Relaxed crystal structures

Cr2SeS2 (C2/m), relaxed in r2SCAN+rVV10:
{"group": "C2/m", "cell": {"a": 6.116, "b": 10.369, "c": 6.202, "beta": 111.4}, "sites": [["Cr", "2b", 0, 0.5, 0], ["Cr", "2c", 0, 0, 0.5], ["Cr", "4h", 0, 0.6741, 0.5], ["Se", "4i", 0.2534, 0, 0.2527], ["S", "8j", 0.2367, 0.3409, 0.2659]]}

CrSeS (C2/m), relaxed in r2SCAN+rVV10:
{"group": "C2/m", "cell": {"a": 13.342, "b": 3.561, "c": 4.853, "beta": 97.73}, "sites": [["Cr", "4i", 0.1799, 0.5, 0.23], ["S", "4i", 0.1961, 0.5, 0.7361], ["Se", "4i", 0.0463, 0, 0.2241]]}

CrSeCl (F-43m), relaxed in r2SCAN+rVV10:
{"group": "F-43m", "cell": {"a": 10.123}, "sites": [["Cr", "16e", 0.6265, 0.6265, 0.6265], ["Se", "16e", 0.8699, 0.8699, 0.8699], ["Cl", "16e", 0.3819, 0.3819, 0.3819]]}

CrSeBr (I41md), relaxed in r2SCAN+rVV10:
{"group": "I4_1md", "cell": {"a": 7.365, "c": 10.151}, "sites": [["Cr", "8b", 0, 0.24, 0.125], ["Se", "8b", 0, 0.2654, 0.3688], ["Br", "8b", 0, 0.2431, 0.8674]]}

CrTeCl (I41md), relaxed in r2SCAN+rVV10:
{"group": "I4_1md", "cell": {"a": 7.576, "c": 10.312}, "sites": [["Cr", "8b", 0, 0.2559, 0.125], ["Te", "8b", 0, 0.257, 0.3831], ["Cl", "8b", 0, 0.2231, 0.8781]]}

CsCrCl3 (I4/mcm), relaxed in HSE06+D3:
{"group": "I4/mcm", "cell": {"a": 7.31, "c": 9.735}, "sites": [["Cs", "4a", 0, 0, 0.25], ["Cr", "4d", 0, 0.5, 0], ["Cl", "4b", 0, 0.5, 0.25], ["Cl", "8h", 0.2287, 0.7287, 0]]}

CrSeBr (Amm2), relaxed in r2SCAN+rVV10:
{"group": "Amm2", "cell": {"a": 7.336, "b": 7.429, "c": 10.187}, "sites": [["Cr", "4c", 0.2505, 0, 0], ["Cr", "4d", 0, 0.2403, 0.2456], ["Se", "4d", 0, 0.2292, -0.0055], ["Se", "4c", 0.2319, 0, 0.2423], ["Br", "4e", 0.5, 0.2357, -0.0034], ["Br", "4c", 0.2419, 0, 0.743]]}

PbCr2Se4 (P2/m), relaxed in r2SCAN+rVV10:
{"group": "P2/m", "cell": {"a": 6.396, "b": 3.776, "c": 7.206, "beta": 106.96}, "sites": [["Cr", "1a", 0, 0, 0], ["Cr", "1e", 0.5, 0.5, 0], ["Pb", "1f", 0, 0.5, 0.5], ["Se", "2m", 0.729, 0, 0.1991], ["Se", "2n", 0.2333, 0.5, 0.1991]]}

BiCr3Se6 (C2/m), relaxed in r2SCAN+rVV10:
{"group": "C2/m", "cell": {"a": 6.419, "b": 11.118, "c": 6.968, "beta": 108.41}, "sites": [["Bi", "2b", 0, 0.5, 0], ["Cr", "2c", 0, 0, 0.5], ["Cr", "4h", 0, 0.6614, 0.5], ["Se", "4i", 0.2606, 0, 0.2881], ["Se", "8j", 0.2619, 0.3332, 0.2925]]}
